Relaxed surfaces of LuMg (Pm-3m)

Miller indices refer to the conventional cell with roughly a = 3.7 Å. A slab's termination, or an adsorbate's site, needn't be the most stable one. Unless it was free, the lattice is the bulk crystal's, which may come from another functional.

A (100) slab (4 Lu and 4 Mg atoms), relaxed in r2SCAN with the first 4 atoms held:
8
Lattice="3.7177 0 0 0 3.7177 0 0 0 28.252" pbc="T T F"
Lu 0 0 11.338
Mg 1.859 1.859 13.197
Lu 0 0 15.055
Mg 1.859 1.859 16.914
Lu 0 0 7.728
Mg 1.859 1.859 9.506
Lu 0 0 18.775
Mg 1.859 1.859 20.746

A (110) slab (6 Lu and 6 Mg atoms), relaxed in r2SCAN:
12
Lattice="3.7177 0 0 0 5.2576 0 0 0 28.3841" pbc="T T F"
Mg 1.859 0 7.474
Lu 0 2.629 7.802
Lu 0 0 10.125
Mg 1.859 2.629 10.361
Mg 1.859 0 12.791
Lu 0 2.629 12.939
Lu 0 0 15.445
Mg 1.859 2.629 15.593
Mg 1.859 0 18.023
Lu 0 2.629 18.259
Lu 0 0 20.582
Mg 1.859 2.629 20.911

A (211) slab (10 Lu and 10 Mg atoms), relaxed in r2SCAN:
20
Lattice="5.2576 0 0 0 6.4392 0 0 0 28.8997" pbc="T T F"
Mg 0 5.26 7.712
Lu 0 2.018 7.826
Mg 2.629 3.389 8.965
Lu 2.629 0.136 9.187
Lu 0 4.246 10.625
Mg 0 1.007 10.776
Lu 2.629 2.188 12.123
Mg 2.629 5.42 12.149
Mg 0 3.179 13.706
Lu 0 6.411 13.728
Mg 2.629 1.113 15.193
Lu 2.629 4.321 15.172
Lu 0 2.104 16.777
Mg 0 5.312 16.75
Mg 2.629 3.286 18.124
Lu 2.629 0.046 18.275
Lu 0 4.157 19.713
Mg 0 0.904 19.935
Lu 2.629 2.274 21.074
Mg 2.629 5.472 21.187

A (210) slab (18 Lu and 18 Mg atoms), relaxed in r2SCAN:
36
Lattice="3.7177 0 0 0 16.6261 0 0 0 30.2035" pbc="T T F"
Lu 0 16.425 7.823
Mg 1.859 2.419 8.268
Mg 1.859 10.606 8.504
Lu 0 4.927 9.4
Lu 0 13.258 9.413
Mg 1.859 7.623 9.957
Mg 1.859 15.754 10.235
Lu 0 1.683 10.818
Lu 0 10.067 11.028
Mg 1.859 4.108 11.827
Mg 1.859 12.503 11.893
Lu 0 6.648 12.514
Lu 0 14.961 12.646
Mg 1.859 0.868 13.354
Mg 1.859 9.126 13.468
Lu 0 3.337 14.263
Lu 0 11.613 14.329
Mg 1.859 5.819 15.102
Mg 1.859 14.132 15.102
Lu 0 0.025 15.875
Lu 0 8.302 15.94
Mg 1.859 2.512 16.736
Mg 1.859 10.77 16.85
Lu 0 13.303 17.558
Lu 0 4.99 17.69
Mg 1.859 15.761 18.31
Mg 1.859 7.531 18.376
Lu 0 1.571 19.175
Lu 0 9.955 19.386
Mg 1.859 12.511 19.968
Mg 1.859 4.015 20.246
Lu 0 6.711 20.803
Lu 0 15.006 20.79
Mg 1.859 1.032 21.7
Mg 1.859 9.22 21.936
Lu 0 11.839 22.38

A (210) slab (9 Lu and 9 Mg atoms), relaxed in r2SCAN with the first 6 atoms held:
18
Lattice="3.7177 0 0 0 8.313 0 0 0 29.3722" pbc="T T F"
Lu 0 6.65 12.608
Mg 1.859 0.831 13.439
Lu 0 3.325 14.27
Mg 1.859 5.819 15.102
Lu 0 0 15.933
Mg 1.859 2.494 16.764
Lu 0 8.198 7.818
Mg 1.859 2.485 8.339
Lu 0 5.064 9.389
Mg 1.859 7.519 10.23
Lu 0 1.721 10.883
Mg 1.859 4.179 11.82
Lu 0 4.98 17.673
Mg 1.859 7.485 18.341
Lu 0 1.597 19.2
Mg 1.859 4.075 20.25
Lu 0 6.809 20.802
Mg 1.859 1.105 21.739
